Relaxed structures: Fm-3m Co2MnSn(111) on Fm-3m Al(111)

4 cells of Co2MnSn(111) on 9 of Al(111), with [1-10] along [10-1]; the film is strained by +0.5% and +0.5% in the plane and −0.6% along its normal. The learned potential PET-MAD placed the film on the substrate, for up to three pairs of terminations. DFT then relaxed up to 6 Å on each side of the interface, with the rest of the substrate held and the rest of the film rigid, and the same atoms of each slab alone.

The interface (54 Al, 32 Co, 16 Mn and 16 Sn atoms), relaxed in r2SCAN+rVV10:
118
Lattice="8.4381 0 0 -4.219 7.3076 0 0 0 40.32" pbc="T T F"
Al 1.405 0.803 7.164
Al 4.217 0.803 7.164
Al 7.03 0.803 7.164
Al -0.002 3.239 7.164
Al 2.811 3.239 7.164
Al 5.624 3.239 7.164
Al -1.408 5.675 7.164
Al 1.405 5.675 7.164
Al 4.217 5.675 7.164
Al 0.002 1.62 9.482
Al 2.814 1.62 9.482
Al 5.627 1.62 9.482
Al -1.405 4.056 9.482
Al 1.408 4.056 9.482
Al 4.221 4.056 9.482
Al -2.811 6.492 9.482
Al 0.002 6.492 9.482
Al 2.814 6.492 9.482
Al 0 0 11.779
Al 2.813 0 11.779
Al 5.625 0 11.779
Al -1.406 2.436 11.779
Al 1.406 2.436 11.779
Al 4.219 2.436 11.779
Al -2.813 4.872 11.779
Al 0 4.872 11.779
Al 2.813 4.872 11.779
Al 1.406 0.812 14.075
Al 4.219 0.812 14.075
Al 7.032 0.812 14.075
Al 0 3.248 14.075
Al 2.813 3.248 14.075
Al 5.625 3.248 14.075
Al -1.406 5.684 14.075
Al 1.406 5.684 14.075
Al 4.219 5.684 14.075
Al 0.037 1.608 16.229
Al 5.589 1.539 16.338
Al -1.357 4.136 16.334
Al 2.929 1.504 16.379
Al 1.399 4.157 16.372
Al -2.667 6.448 16.373
Al 2.74 6.455 16.37
Al 4.23 4.046 16.535
Al 0.002 6.5 17.924
Al 0.039 0.007 18.359
Al -1.353 2.414 18.355
Al 1.431 2.413 18.357
Al 4.25 2.413 18.979
Al -2.771 4.869 18.976
Al 2.827 4.872 18.969
Al 2.235 0.343 19.864
Al 6.274 0.346 19.862
Al 0.034 4.149 19.862
Co 0.035 6.484 20.348
Co 2.217 2.878 20.437
Co 6.281 2.879 20.43
Co 4.249 6.397 20.436
Mn 0.034 1.613 21.172
Mn 4.251 1.569 21.373
Mn -2.039 5.29 21.373
Mn 2.107 5.288 21.372
Co 4.252 4.049 21.925
Co 2.133 0.401 22.185
Co 6.375 0.402 22.183
Co 0.034 4.035 22.182
Sn 2.163 2.841 23.022
Sn 6.343 2.842 23.019
Sn 0.036 6.484 23.021
Sn 4.255 6.463 23.022
Co 0.035 1.613 23.833
Co 4.256 1.601 23.873
Co -2.063 5.27 23.872
Co 2.137 5.271 23.872
Mn 2.141 0.397 24.739
Mn 6.371 0.396 24.738
Mn 0.038 4.042 24.738
Mn 4.255 4.048 24.7
Co 2.148 2.832 25.579
Co 6.364 2.831 25.576
Co 0.037 6.484 25.585
Co 4.256 6.481 25.579
Sn 0.042 1.609 26.435
Sn 4.261 1.609 26.435
Sn -2.068 5.263 26.435
Sn 2.151 5.263 26.435
Co 2.151 0.392 27.286
Co 6.37 0.392 27.286
Co 0.042 4.045 27.286
Co 4.261 4.045 27.286
Mn 2.151 2.827 28.138
Mn 6.37 2.827 28.138
Mn 0.042 6.481 28.138
Mn 4.261 6.481 28.138
Co 0.042 1.609 28.99
Co 4.261 1.609 28.99
Co -2.068 5.263 28.99
Co 2.151 5.263 28.99
Sn 2.151 0.392 29.842
Sn 6.37 0.392 29.842
Sn 0.042 4.045 29.842
Sn 4.261 4.045 29.842
Co 2.151 2.827 30.694
Co 6.37 2.827 30.694
Co 0.042 6.481 30.694
Co 4.261 6.481 30.694
Mn 0.042 1.609 31.545
Mn 4.261 1.609 31.545
Mn -2.068 5.263 31.545
Mn 2.151 5.263 31.545
Co 2.151 0.392 32.397
Co 6.37 0.392 32.397
Co 0.042 4.045 32.397
Co 4.261 4.045 32.397
Sn 2.151 2.827 33.249
Sn 6.37 2.827 33.249
Sn 0.042 6.481 33.249
Sn 4.261 6.481 33.249

The strained slab of Fm-3m Co2MnSn(111) alone (32 Co, 16 Mn and 16 Sn atoms), relaxed in r2SCAN+rVV10:
64
Lattice="8.4381 0 0 -4.219 7.3076 0 0 0 25.92" pbc="T T F"
Co 6.417 2.459 6.624
Co 2.408 3.145 6.623
Co 4.214 6.513 6.586
Co -0.395 6.634 6.628
Mn 0.234 1.635 7.415
Mn -2.24 5.092 7.414
Mn 1.992 5.507 7.414
Mn 4.214 1.644 7.524
Co 2.2 0.264 8.034
Co 6.412 0.586 8.032
Co 4.029 4.077 8.035
Co -0.005 4.079 8.1
Sn 4.215 6.514 9.117
Sn 2.078 2.809 9.169
Sn 6.297 2.908 9.169
Sn 0.053 6.514 9.171
Co -0.02 1.634 9.954
Co 4.216 1.642 9.986
Co -2.111 5.314 9.953
Co 2.122 5.284 9.953
Mn 2.108 0.409 10.812
Mn 6.338 0.431 10.812
Mn -0.002 4.077 10.813
Mn 4.205 4.083 10.812
Co 2.106 2.858 11.685
Co 6.325 2.86 11.685
Co -0.001 6.513 11.686
Co 4.217 6.513 11.666
Sn 0.003 1.638 12.534
Sn 4.222 1.638 12.534
Sn -2.106 5.292 12.534
Sn 2.113 5.292 12.534
Co 2.113 0.42 13.386
Co 6.332 0.42 13.386
Co 0.003 4.074 13.386
Co 4.222 4.074 13.386
Mn 2.113 2.856 14.238
Mn 6.332 2.856 14.238
Mn 0.003 6.509 14.238
Mn 4.222 6.509 14.238
Co 0.003 1.638 15.089
Co 4.222 1.638 15.089
Co -2.106 5.292 15.089
Co 2.113 5.292 15.089
Sn 2.113 0.42 15.941
Sn 6.332 0.42 15.941
Sn 0.003 4.074 15.941
Sn 4.222 4.074 15.941
Co 2.113 2.856 16.793
Co 6.332 2.856 16.793
Co 0.003 6.509 16.793
Co 4.222 6.509 16.793
Mn 0.003 1.638 17.645
Mn 4.222 1.638 17.645
Mn -2.106 5.292 17.645
Mn 2.113 5.292 17.645
Co 2.113 0.42 18.496
Co 6.332 0.42 18.496
Co 0.003 4.074 18.496
Co 4.222 4.074 18.496
Sn 2.113 2.856 19.348
Sn 6.332 2.856 19.348
Sn 0.003 6.509 19.348
Sn 4.222 6.509 19.348
